Relaxed structures: amorphous Sn52Zn33In15 oxide

A learned potential made each cell by melting and quenching, and DFT then relaxed it at 0 K.

A cell of the glass, with its volume free (In6O62Sn20Zn13), relaxed in r2SCAN+rVV10:
101
Lattice="10.8434 0 0 0 10.8434 0 0 0 10.8434" pbc="T T T"
O 3.378 0.27 0.02
Sn 4.791 1.712 0.044
O 8.367 4.978 0.105
O 6.173 8.882 0.135
Sn 7.1 7.098 0.222
O 9.08 9.465 0.3
Sn 10.261 0.447 0.444
In 5.092 4.745 0.454
Sn 1.733 7.947 0.547
Zn 7.996 2.976 0.735
O 0.903 1.787 0.791
O 0.258 4.313 0.875
O 1.002 9.793 1.183
O 6.096 0.692 1.291
O 3.086 4.675 1.369
Sn 9.767 5.601 1.544
O 5.67 6.504 1.591
O 0.201 7.186 1.609
Zn 4.674 8.224 1.588
Sn 2.229 0.525 1.677
O 8.42 7.114 1.709
O 3.735 1.949 1.896
O 9.119 2.886 2.265
O 2.855 7.801 2.254
In 9.713 8.771 2.289
O 9.665 0.1 2.356
O 5.487 3.867 2.394
Zn 0.232 2.918 2.491
O 5.717 9.246 2.939
Sn 5.156 0.343 3.049
O 3.336 10.288 2.971
Sn 3.568 3.643 3.135
Zn 5.862 5.481 3.334
O 1.372 1.259 3.419
Zn 8.431 1.487 3.374
O 9.818 5.245 3.481
O 1.575 3.87 3.699
Sn 2.356 8.639 4
O 8.542 8.835 4.002
Zn 10.798 0.152 4.062
O 6.738 0.897 4.072
O 0.288 9.027 4.127
O 4.292 1.916 4.401
O 4.193 4.981 4.514
O 6.87 6.401 4.556
In 6.529 8.441 4.608
O 1.855 6.761 4.66
Sn 0.499 5.209 4.821
O 9.39 0.903 5.016
Zn 2.497 1.193 5.065
O 4.212 7.981 5.192
O 7.485 3.183 5.355
In 8.274 5.155 5.387
O 2.389 10.041 5.484
Sn 9.62 8.417 5.603
Sn 5.937 1.806 5.725
O 9.997 6.494 5.745
O 10.08 3.896 5.852
Sn 3.394 6.184 5.907
O 5.334 10.508 6.038
O 7.68 8.567 6.425
Sn 9 2.202 6.471
O 2.391 2.066 6.729
O 1.604 5.145 6.667
Sn 3.797 9.366 6.779
O 7.386 1.144 7.057
O 7.544 5.732 7.297
O 2.623 7.608 7.343
Zn 6.854 10.157 7.318
O 5.26 2.64 7.387
O 10.557 8.496 7.391
O 10.583 1.744 7.509
O 4.246 5.418 7.53
Zn 0.356 3.633 7.58
In 3.458 3.489 7.825
Zn 6.751 7.371 7.804
Sn 1.017 6.697 8.145
O 5.161 8.473 8.091
In 1.432 0.874 8.253
O 8.43 3.274 8.327
O 3.015 10.379 8.283
O 10.513 5.283 8.577
Zn 6.736 2.358 8.658
O 7.994 9.909 8.843
Sn 8.554 5.169 8.89
O 1.578 3.022 9.02
Zn 4.11 6.797 9.031
Sn 9.714 8.967 9.193
O 8.381 7.259 9.41
O 5.754 0.537 9.482
O 0.06 10.636 9.492
O 2.239 5.864 9.672
Zn 4.268 9.749 9.685
O 5.893 6.054 9.791
O 0.491 7.851 9.759
O 3.848 3.349 10.047
O 3.545 8.109 10.549
O 6.328 3.061 10.59
Sn 7.247 10.542 10.633
O 8.529 1.271 10.7
Sn 1.916 4.11 10.659

A cell of the glass, with its volume free (In6O62Sn20Zn13), relaxed in r2SCAN+rVV10:
101
Lattice="10.8089 0 0 0 10.8089 0 0 0 10.8089" pbc="T T T"
O 7.652 1.622 0.063
Zn 5.375 2.368 0.055
O 1.064 8.583 0.066
O 10.12 10.406 0.289
O 5.119 6.146 0.382
O 6.659 4.015 0.672
O 6.99 9.324 0.657
Sn 0.361 1.439 0.832
O 4.236 9.007 0.818
O 3.832 3.519 0.955
O 2.497 5.905 1.001
Zn 8.776 6.177 1.214
O 5.861 1.442 1.811
O 1.03 3.158 1.772
O 9.028 4.288 1.781
Sn 0.022 9.053 1.755
Zn 5.692 10.184 1.849
Sn 7.685 2.52 1.909
Zn 3.353 7.656 1.885
O 1.238 0.065 1.996
Sn 5.902 5.28 2.096
O 9.658 1.72 2.209
O 9.821 7.406 2.25
Sn 2.639 4.206 2.408
O 7.258 6.601 2.576
O 1.669 8.474 2.916
O 9.423 9.835 3.036
Sn 10.432 3.994 3.083
O 6.699 3.813 3.238
Zn 4.792 1.874 3.266
O 4.226 5.166 3.274
O 4.103 10.732 3.311
O 1.215 5.162 3.495
In 8.094 8.265 3.525
O 6.456 9.527 3.587
O 4.245 7.741 3.692
Sn 2.191 10.368 3.66
O 3.014 2.642 3.765
O 7.771 1.478 3.855
Sn 9.648 0.716 4.068
Zn 1.12 6.985 4.197
O 10.493 2.569 4.52
O 0.613 0.017 4.778
Zn 7.479 4.598 4.839
O 9.539 5.06 4.768
Sn 4.881 9.381 4.792
O 5.293 2.299 5.115
Sn 4.26 6.236 5.067
O 10.736 7.97 5.328
O 6.266 5.986 5.37
O 2.943 9.727 5.432
Sn 3.464 2.784 5.746
O 2.384 6.646 5.74
O 7.996 8.339 5.744
Sn 7.014 1.526 5.763
O 8.747 0.353 5.958
O 8.083 3.233 6.139
Sn 10.102 3.626 6.182
Zn 9.681 6.693 6.196
O 5.76 10.602 6.182
O 3.968 4.618 6.343
O 4.806 7.898 6.349
O 1.592 3.228 6.43
In 1.096 9.31 6.381
Sn 6.674 7.224 6.962
O 3.451 1.432 7.27
In 2.103 5.21 7.28
Sn 8.529 9.686 7.3
O 10.779 5.22 7.381
O 8.321 6.228 7.467
O 0.537 0.11 7.646
O 6.656 1.545 7.805
O 10.266 2.646 7.896
Zn 3.554 7.961 7.966
Sn 5.028 0.36 8.059
In 1.559 1.849 8.234
O 1.773 8.64 8.239
O 9.94 8.55 8.25
O 7.004 8.832 8.238
O 5.694 6.543 8.627
O 8.87 0.047 8.884
O 4.455 9.404 8.899
In 8.401 2.054 8.957
O 2.861 6.303 8.982
Zn 9.122 7.005 9.094
O 1.826 3.861 9.218
O 8.384 4.13 9.157
O 5.078 3.894 9.323
Sn 10.501 4.235 9.309
Sn 0.413 9.801 9.333
Sn 6.694 5.078 9.683
O 4.553 0.982 9.887
O 1.654 0.616 10.105
O 10.486 5.998 10.187
In 5.875 8.15 10.203
O 10.257 2.546 10.332
Sn 3.596 4.889 10.27
Zn 1.429 6.824 10.31
O 7.741 6.667 10.429
Zn 3.405 10.334 10.503
Zn 8.159 10.543 10.728

A cell of the glass, with its volume free (In6O61Sn20Zn12), relaxed in r2SCAN+rVV10:
99
Lattice="10.7601 0 0 0 10.7601 0 0 0 10.7601" pbc="T T T"
O 4.431 1.228 0.143
O 8.714 4.512 0.206
Sn 8.922 6.546 0.507
O 6.882 2.499 0.621
O 3.528 9.678 0.745
Zn 0.248 1.354 0.963
O 2.158 1.967 0.96
O 2.016 5.842 0.954
In 3.177 7.646 0.969
In 2.859 3.94 1.224
O 9.289 0.243 1.332
O 6.696 5.502 1.363
O 0.977 8.43 1.385
O 7.928 8.001 1.469
Zn 8.078 3.633 1.845
Sn 3.139 0.493 2.062
Zn 5.784 2.084 2.101
O 9.987 2.721 2.09
Zn 0.884 6.09 2.538
O 9.668 6.08 2.474
O 1.135 0.286 2.614
O 4.263 6.992 2.603
O 4.693 3.719 2.729
O 5.003 0.506 2.807
Sn 5.639 5.579 3.049
Sn 9.332 1.03 3.176
O 1.95 4.372 3.165
O 7.529 1.804 3.28
Sn 8.094 8.605 3.265
Sn 1.005 9.212 3.361
Zn 0.232 3.578 3.524
O 3.158 9.502 3.571
O 7.31 4.382 3.678
O 9.737 9.816 3.674
O 2.95 1.849 3.757
O 1.37 7.343 3.949
O 6.869 6.968 3.996
O 6.966 9.849 4.17
Sn 3.497 3.698 4.443
Sn 8.681 5.767 4.374
Sn 4.978 10.255 4.545
In 3.368 7.413 4.598
O 10.402 1.932 4.659
Zn 6.74 2.516 4.836
O 4.355 5.533 4.763
O 10.116 4.593 4.91
O 9 7.754 4.967
In 1.557 1.252 5.18
O 5.026 8.453 5.435
O 0.945 9.879 5.403
O 5.972 0.726 5.822
O 5.057 3.161 5.753
O 2.101 3.337 5.851
Zn 9.81 9.305 5.909
O 3.418 0.209 5.964
Zn 9.583 3.171 6.134
Sn 6.663 7.494 6.098
O 7.698 5.729 6.216
O 9.255 0.339 6.565
O 7.734 2.657 6.61
O 2.792 8.02 6.778
Zn 4.444 1.539 7.034
In 6.257 4.412 6.978
Sn 7.376 0.626 7.22
O 7.61 8.848 7.237
Sn 2.136 9.871 7.165
O 5.411 6.387 7.319
O 1.178 1.189 7.366
O 10.626 3.847 7.64
Sn 1.935 3.692 7.81
O 0.308 9.397 8.061
O 2.637 5.541 8.197
Sn 3.85 7.236 8.305
Sn 10.307 0.584 8.369
O 3.499 2.583 8.38
O 5.863 0.986 8.534
O 5.283 8.78 8.658
O 3.08 10.542 8.812
O 8.395 10.613 8.93
O 6.441 4.071 8.962
Sn 7.473 8.692 9.303
O 9.444 2.078 9.5
Sn 10.053 4 9.586
O 2.168 7.887 9.665
Zn 2.574 1.49 9.799
Zn 5.339 2.612 9.794
O 1.298 3.616 9.829
Zn 1.584 5.917 9.81
O 7.412 6.741 9.769
O 10.426 5.997 9.886
Sn 4.761 10.267 9.923
O 0.616 0.217 10.134
O 4.471 6.812 10.197
O 9.396 8.375 10.156
Sn 0.541 8.947 10.182
Sn 5.895 5.425 10.321
In 7.909 0.877 10.736
O 4.433 4.111 10.723
O 6.611 9.905 10.696

A cell of the glass, with its volume free (In6O62Sn20Zn13), relaxed in r2SCAN+rVV10:
101
Lattice="10.8801 0 0 0 10.8801 0 0 0 10.8801" pbc="T T T"
O 6.083 7.484 0.01
Zn 6.032 3.045 0.314
O 7.163 10.115 0.317
Sn 0.24 0.883 0.487
O 3.057 7.787 0.612
O 9.962 5.041 0.716
Zn 8.905 8.989 0.833
O 4.027 0.031 0.869
O 4.221 2.987 0.941
O 10.648 8.22 1.008
O 1.709 2.011 1.165
O 7.329 1.576 1.318
O 4.295 5.714 1.313
O 1.735 4.624 1.452
O 6.681 4.173 1.716
Zn 6.57 7.501 1.876
Sn 3.646 9.318 1.939
Sn 2.489 6.396 2.132
In 3.412 1.66 2.341
O 0.268 10.787 2.289
In 6.68 10.73 2.373
Sn 10.738 4.546 2.508
O 10.089 2.565 2.62
Zn 0.519 8.755 2.641
O 5.467 8.957 2.706
O 8.084 9.057 2.688
In 7.95 2.95 2.881
Sn 5.225 4.792 2.911
O 0.597 6.401 2.905
O 2.469 8.255 3.142
O 3.711 10.8 3.419
O 8.93 4.861 3.45
O 6.298 6.422 3.478
O 4.427 3.086 3.747
O 3.414 5.581 3.786
Sn 0.09 1.142 3.909
O 6.673 1.366 3.873
O 1.915 1.996 3.864
O 9.16 0.16 4.512
O 6.643 4.053 4.549
O 10.709 8.438 4.456
O 0.772 4.472 4.612
Zn 5.718 8.26 4.647
Sn 8.866 9.085 4.608
In 2.667 3.617 4.885
Zn 0.225 6.511 4.87
Sn 7.856 5.694 4.971
O 1.229 10.68 5.073
O 7.598 7.713 5.213
Sn 3.289 10.862 5.345
O 10.134 2.243 5.421
Sn 5.776 2.381 5.384
Zn 3.025 6.673 5.391
O 5.084 9.902 5.732
O 3.906 1.776 5.988
O 9.698 5.64 5.98
O 4.706 7.308 6.04
Sn 10.665 3.894 6.342
O 1.438 7.269 6.254
O 3.385 4.932 6.435
Sn 0.723 9.261 6.46
In 9.035 0.855 6.625
O 7.395 2.14 6.584
O 9.448 9.31 6.615
O 7.213 5.41 6.913
O 2.714 9.713 6.9
O 1.566 3.07 7.006
Zn 5.238 5.733 7.064
O 5.363 3.489 7.24
Sn 4.529 8.83 7.478
O 10.827 0.248 7.62
O 9.501 3.269 7.901
Sn 3.424 3.582 7.915
Sn 7.301 3.619 8.036
O 6.37 8.287 8.163
Zn 1.543 6.893 8.338
O 0.521 8.595 8.38
O 8.199 0.058 8.512
Zn 1.113 1.538 8.459
O 3.452 7.418 8.631
Sn 9.723 9.581 8.759
O 5.6 5.517 9.017
In 7.398 6.707 9.025
O 4.662 10.156 8.972
O 0.153 5.797 9.149
O 3.262 2.141 9.236
O 8.153 4.801 9.489
O 6.789 2.364 9.57
O 3.11 4.876 9.566
O 0.89 3.109 9.676
Sn 10.045 4.092 9.811
O 8.877 8.002 9.768
Zn 6.136 9.304 9.847
O 1.412 0.181 9.938
Zn 3.317 0.187 9.882
Sn 4.338 6.514 10.249
Sn 8.02 0.943 10.353
O 9.686 10.51 10.646
O 9.613 2.183 10.664
Zn 10.505 6.845 10.67
Sn 2.503 3.419 10.841

A cell of the glass, with its volume free (In6O64Sn21Zn13), relaxed in r2SCAN+rVV10:
104
Lattice="10.888 0 0 0 10.888 0 0 0 10.888" pbc="T T T"
O 1.62 1.751 0.052
O 6.881 1.8 0.105
O 7.046 7.313 0.162
O 2.253 6.297 0.302
O 10.089 6.913 0.568
O 9.212 4.475 0.708
O 2.913 4.01 0.818
Sn 5.248 1.166 1.094
Zn 8.181 6.101 1.138
Sn 0.391 5.37 1.168
O 4.336 7.898 1.215
Zn 7.85 3.095 1.279
O 9.46 1.754 1.398
Sn 4.792 4.66 1.424
Sn 6.161 8.691 1.354
In 10.446 8.757 1.412
O 3.379 0.516 1.652
O 1.845 8.622 1.678
O 0.221 10.721 1.687
Sn 2.469 2.375 1.791
O 6.731 4.696 1.806
O 0.716 3.604 2.039
O 8.199 9.202 2.045
O 4.555 2.745 2.195
O 5.943 10.553 2.152
Zn 8.259 0.27 2.255
Zn 2.895 7.095 2.683
O 7.218 1.871 2.761
In 1.987 10.4 2.829
O 0.978 6.226 2.891
Sn 10.507 2.302 3.061
O 4.1 5.549 3.064
O 8.438 6.435 3.068
O 1.504 1.63 3.38
O 5.996 8.34 3.509
O 10.237 8.486 3.604
Zn 7.524 5.036 3.889
Sn 8.095 8.189 3.914
O 9.43 0.953 4.073
O 9.334 3.62 4.095
Zn 5.673 10.305 4.064
Zn 4.444 4.472 4.639
O 2.429 7.79 4.604
Sn 7.675 2.175 4.659
Sn 0.54 7.021 4.678
O 6.369 3.797 4.834
O 1.24 10.235 4.762
O 3.908 10.792 4.779
O 7.995 9.934 4.964
In 10.116 10.111 5.09
O 6.223 0.921 5.317
Zn 5.384 7.392 5.259
O 3.333 3.055 5.543
O 0.727 5.142 5.606
O 7.267 7.479 5.598
Sn 2.733 9.532 5.876
O 8.261 5.268 5.95
O 10.049 7.68 6.012
Sn 9.856 4.15 6.125
O 4.758 5.74 6.132
Sn 4.417 1.382 6.265
O 8.547 2.507 6.449
O 4.385 8.568 6.574
Zn 7.165 10.462 6.697
O 0.285 2.814 6.816
Sn 2.001 3.815 6.842
In 6.451 4.501 7.024
O 10.11 10.489 7.104
O 2.837 0.479 7.235
Sn 8.431 7.017 7.183
O 1.69 8.47 7.177
Zn 3.573 6.876 7.364
O 5.3 2.792 7.455
O 5.442 0.27 7.744
Zn 9.669 1.393 7.694
O 7.031 8.841 7.891
O 2.406 5.46 7.954
O 9.778 5.457 8.041
O 6.912 6.173 8.193
Sn 0.295 9.292 8.296
O 7.89 0.493 8.464
O 2.56 2.972 8.649
In 4.985 9.314 8.597
O 9.434 8.16 8.669
O 7.39 3.547 8.824
Sn 6.348 1.827 8.984
O 0.836 0.083 9.234
O 4.153 7.472 9.227
Sn 2.683 0.972 9.298
Zn 10.762 6.596 9.443
O 9.944 2.103 9.454
Sn 8.015 9.577 9.47
In 9.304 4.025 9.555
Zn 5.848 6.458 9.744
Sn 2.674 4.718 9.846
O 0.985 8.168 9.797
O 3.348 9.969 9.824
O 4.51 1.576 10.081
O 0.564 4.762 10.086
O 4.751 4.945 10.289
O 6.252 9.802 10.442
O 9.523 10.049 10.634
Sn 2.813 8.212 10.745
Sn 10.658 0.883 10.845

A cell of the glass, with its volume free (In6O62Sn20Zn13), relaxed in r2SCAN+rVV10:
101
Lattice="10.867 0 0 0 10.867 0 0 0 10.867" pbc="T T T"
Sn 10.257 2.218 0.005
Sn 5.087 1.38 0.112
O 9.1 4.002 0.175
Sn 4.988 4.851 0.307
O 9.191 7.174 0.288
O 4.258 10.396 0.401
O 8.72 1.089 0.612
O 3.119 5.383 0.57
O 2.461 8.163 0.572
Sn 0.343 7.508 1.016
Zn 1.741 4.129 1.085
Zn 7.434 2.675 1.212
Sn 7.405 7.744 1.201
O 5.403 8.085 1.18
O 6.218 1.229 1.725
O 10.862 2.951 1.79
Sn 9.55 4.793 1.989
O 0.472 5.726 1.992
Zn 7.878 0.12 2.094
Sn 3.943 9.083 2.063
O 2.253 10.239 2.06
O 5.192 4.612 2.379
O 7.899 3.82 2.638
O 8.255 6.386 2.559
O 7.815 9.164 2.626
O 0.093 8.362 2.84
O 2.253 3.8 3.029
O 8.856 1.352 3.354
O 5.107 10.099 3.387
Sn 6.877 5.25 3.573
O 3.107 8.024 3.63
Sn 10.593 2.249 3.709
Sn 4.042 3.7 3.863
O 10.196 4.282 3.856
Zn 1.258 5.269 3.897
O 5.926 6.968 3.972
In 1.429 9.621 3.967
O 1.008 0.835 4.121
Zn 10.017 7.769 4.382
In 6.808 8.979 4.443
O 5.908 3.889 4.731
O 3.763 1.921 4.783
Zn 7.946 1.421 4.983
Sn 4.55 0.019 5.132
O 3.363 5.219 5.095
Sn 4.261 7.153 5.121
O 0.327 6.278 5.319
O 8.035 5.433 5.472
O 8.537 8.419 5.455
O 6.496 0.376 5.554
O 0.18 2.869 5.669
O 0.335 8.907 5.741
O 2.645 10.346 5.687
Zn 10.027 4.748 5.801
O 5.166 8.883 5.785
O 9.43 0.692 6.034
In 1.881 1.52 5.977
O 2.964 7.735 6.494
Sn 6.686 4.342 6.572
Zn 9.645 9.785 6.597
O 7.803 2.619 6.671
O 5.339 6.064 6.74
Zn 8.394 6.977 6.783
Sn 1.015 7.377 6.96
O 4.424 0.246 7.21
Sn 9.897 2.143 7.289
In 3.596 4.636 7.304
O 5.265 3.266 7.434
In 6.132 1.371 7.516
O 2.618 2.837 7.505
O 9.919 4.196 7.722
Sn 3.378 9.44 7.667
O 0.713 1.162 7.822
O 1.862 5.712 7.899
O 10.063 7.223 7.903
O 7.321 5.184 8.272
O 7.518 7.852 8.298
O 9.228 10.068 8.489
O 1.807 8.467 8.566
Sn 5.976 6.694 8.707
O 4.634 8.3 8.936
Zn 0.326 4.994 8.957
O 9.065 2.1 9.143
Sn 2.078 1.894 9.197
O 4.395 5.502 9.2
O 2.772 10.787 9.187
Zn 8.423 4.08 9.263
O 6.233 0.587 9.46
Sn 9.237 8.353 9.462
Zn 8.187 0.255 9.767
In 2.69 6.785 9.773
O 0.898 3.424 10.057
Zn 5.623 9.388 10.247
O 0.694 6.365 10.256
O 3.49 2.463 10.555
O 7.569 9.213 10.625
O 0.942 0.966 10.718
O 6.09 3.251 10.718
O 6.49 6.207 10.752
O 10.854 9.163 10.751
Sn 1.841 10.06 10.865
